Relaxed surfaces of MgTi5Cr6Ge6 (Amm2)

Miller indices refer to the conventional cell with roughly a = 7.2 Å, b = 11.6 Å, c = 6.7 Å. A slab's termination, or an adsorbate's site, needn't be the most stable one. Unless it was free, the lattice is the bulk crystal's, which may come from another functional.

A (131) slab (24 Cr, 24 Ge, 4 Mg and 20 Ti atoms, net moment 57.5 μB), relaxed in r2SCAN with the first 27 atoms held:
72
Lattice="9.7874 0 0 3.0213 9.34 0 0 0 26.6036" pbc="T T F"
Ti 8.828 6.424 10.994
Ge 11.462 5.963 11.148
Cr 0.731 0.484 11.169
Ge 9.207 9.057 11.172
Ti 10.562 3.491 11.677
Ti 6.573 9.013 11.657
Ge 5.349 3.761 11.891
Cr 6.008 6.134 11.896
Cr 7.796 3.863 11.971
Ti 11.495 8.323 12.476
Ge 8.888 1.675 12.725
Cr 3.441 2.447 12.726
Ge 4.377 7.92 12.701
Ti 6.219 1.548 13.168
Mg 3.415 5.4 13.191
Cr 10.305 5.681 13.413
Ge 7.855 5.785 13.496
Cr 8.718 8.097 13.453
Ti 1.296 0.907 14.026
Ge 3.93 0.445 14.18
Ge 1.675 3.539 14.204
Cr 6.008 4.306 14.2
Ti 8.828 3.495 14.688
Ti 6.051 7.314 14.708
Cr 8.263 0.617 14.927
Ge 10.625 7.584 14.922
Cr 3.285 7.685 15.003
Ge 10.166 7.384 7.14
Cr 7.868 0.44 7.365
Cr 2.851 7.348 7.39
Ge 6.143 2.164 8.049
Ge 4.044 5.27 8.129
Ti 3.674 2.758 8.172
Cr 8.387 6.109 8.213
Ge 0.17 0.059 8.724
Ti 11.184 5.293 8.692
Ti 8.461 8.99 8.717
Cr 0.879 2.479 8.792
Cr 2.675 0.094 8.899
Ti 6.201 4.484 9.482
Ge 8.905 4.108 9.604
Ge 6.585 7.181 9.586
Cr 10.982 7.962 9.614
Mg 7.923 1.573 10.143
Ti 3.945 7.088 10.152
Cr 5.01 1.844 10.37
Cr 3.435 4.264 10.415
Ge 2.571 1.953 10.515
Ti 3.89 2.784 15.604
Ge 6.587 2.368 15.66
Ge 4.354 5.489 15.709
Cr 8.723 6.229 15.738
Ti 11.458 5.378 16.176
Mg 8.715 9.156 16.207
Ge 0.375 0.299 16.479
Cr 1.224 2.622 16.544
Cr 2.881 0.222 16.587
Ti 6.576 4.684 16.858
Ge 9.149 4.249 17.275
Ge 6.948 7.232 17.278
Cr 11.317 8.189 17.256
Ti 8.219 1.784 17.561
Ti 4.343 7.332 17.568
Cr 5.449 2.085 17.928
Cr 3.733 4.491 17.939
Ti 9.36 6.751 18.292
Ge 3 2.13 18.359
Ge 2.17 6.339 18.804
Ge 9.664 9.33 18.832
Cr 1.051 0.601 18.854
Ti 7.022 9.125 18.938
Mg 10.92 3.883 19.178
